Relaxed crystal structures

NiSb2O6 (P-31m), relaxed in r2SCAN:
{"group": "P-31m", "cell": {"a": 5.171, "c": 4.422}, "sites": [["Ni", "1a", 0, 0, 0], ["Sb", "2d", "1/3", "2/3", 0.5], ["O", "6k", 0.3484, 0, 0.2602]]}

LiNiSbO4 (Imma), relaxed in r2SCAN:
{"group": "Imma", "cell": {"a": 6.145, "b": 5.956, "c": 8.523}, "sites": [["Ni", "4a", 0, 0, 0], ["Sb", "4d", 0.25, 0.25, 0.75], ["Li", "4e", 0, 0.25, 0.3917], ["O", "8h", 0, -0.0235, 0.2473], ["O", "8i", 0.2301, 0.25, -0.0224]]}

Ag3NiSbO5 (C2/m), relaxed in r2SCAN:
{"group": "C2/m", "cell": {"a": 5.512, "b": 15.545, "c": 6.648, "beta": 108.83}, "sites": [["Ag", "2a", 0, 0, 0], ["Ag", "2d", 0.5, 0, 0.5], ["Ag", "4h", 0, 0.1069, 0.5], ["Ag", "4h", 0, 0.3022, 0.5], ["Sb", "4g", 0, 0.3941, 0], ["Ni", "4g", 0, 0.2014, 0], ["O", "4i", 0.4645, 0, 0.176], ["O", "8j", 0.8659, 0.1139, 0.1704], ["O", "8j", 0.3929, 0.1966, 0.1664]]}

K3NiSbO5 (C2/m), relaxed in r2SCAN:
{"group": "C2/m", "cell": {"a": 5.683, "b": 16.043, "c": 6.327, "beta": 106.46}, "sites": [["K", "2a", 0, 0, 0], ["K", "2d", 0.5, 0, 0.5], ["K", "4h", 0, 0.0987, 0.5], ["K", "4h", 0, 0.2869, 0.5], ["Sb", "4g", 0, 0.3938, 0], ["Ni", "4g", 0, 0.2, 0], ["O", "4i", 0.6719, 0, 0.1823], ["O", "8j", 0.2744, 0.1147, 0.1901], ["O", "8j", 0.727, 0.1931, 0.1771]]}

Na3NiSbO5 (C2/m), relaxed in r2SCAN:
{"group": "C2/m", "cell": {"a": 5.406, "b": 15.461, "c": 5.626, "beta": 107.93}, "sites": [["Na", "2a", 0, 0, 0], ["Na", "2d", 0.5, 0, 0.5], ["Na", "4h", 0, 0.0998, 0.5], ["Na", "4h", 0, 0.2916, 0.5], ["Sb", "4g", 0, 0.3954, 0], ["Ni", "4g", 0, 0.1987, 0], ["O", "4i", 0.7018, 0, 0.2066], ["O", "8j", 0.2666, 0.1077, 0.2098], ["O", "8j", 0.7348, 0.1947, 0.2059]]}

Ag5Ni2Sb2O10 (C2/m), relaxed in r2SCAN:
{"group": "C2/m", "cell": {"a": 5.526, "b": 15.261, "c": 6.55, "beta": 108.03}, "sites": [["Ag", "2a", 0, 0, 0], ["Ag", "4h", 0, 0.1042, 0.5], ["Ag", "4h", 0, 0.3028, 0.5], ["Sb", "4g", 0, 0.3991, 0], ["Ni", "4g", 0, 0.2018, 0], ["O", "4i", 0.4609, 0, 0.1854], ["O", "8j", 0.8738, 0.1067, 0.1646], ["O", "8j", 0.3968, 0.1963, 0.1646]]}

Tl2NiSbO5 (P1), relaxed in r2SCAN:
{"group": "P1", "cell": {"a": 5.498, "b": 8.221, "c": 7.702, "alpha": 60.73, "beta": 104.1, "gamma": 109.69}, "sites": [["Tl", "1a", 0, 0, 0], ["Tl", "1a", 0.9431, 0.4607, 0.4932], ["Tl", "1a", 0.277, 0.195, 0.4447], ["Tl", "1a", 0.7015, 0.7844, 0.5559], ["Sb", "1a", 0.6041, 0.2139, 0.9982], ["Sb", "1a", 0.3943, 0.7854, 0.004], ["Ni", "1a", 0.1998, 0.4109, 0.9874], ["Ni", "1a", 0.7988, 0.5903, 0.0107], ["O", "1a", 0.3916, 0.9312, 0.1615], ["O", "1a", 0.6079, 0.0687, 0.8395], ["O", "1a", 0.9379, 0.1511, 0.1514], ["O", "1a", 0.0613, 0.8484, 0.8491], ["O", "1a", 0.7232, 0.7178, 0.1636], ["O", "1a", 0.2774, 0.2826, 0.8379], ["O", "1a", 0.5495, 0.3236, 0.159], ["O", "1a", 0.4516, 0.6755, 0.8449], ["O", "1a", 0.1609, 0.5349, 0.163], ["O", "1a", 0.8374, 0.4643, 0.8389]]}

Ag5Ni2Sb2O10 (C2/m), relaxed in r2SCAN+U:
{"group": "C2/m", "cell": {"a": 5.537, "b": 15.286, "c": 6.556, "beta": 108.14}, "sites": [["Ag", "2a", 0, 0, 0], ["Ag", "4h", 0, 0.104, 0.5], ["Ag", "4h", 0, 0.3032, 0.5], ["Sb", "4g", 0, 0.3994, 0], ["Ni", "4g", 0, 0.2017, 0], ["O", "4i", 0.461, 0, 0.1852], ["O", "8j", 0.8734, 0.1063, 0.1647], ["O", "8j", 0.3986, 0.1957, 0.1652]]}
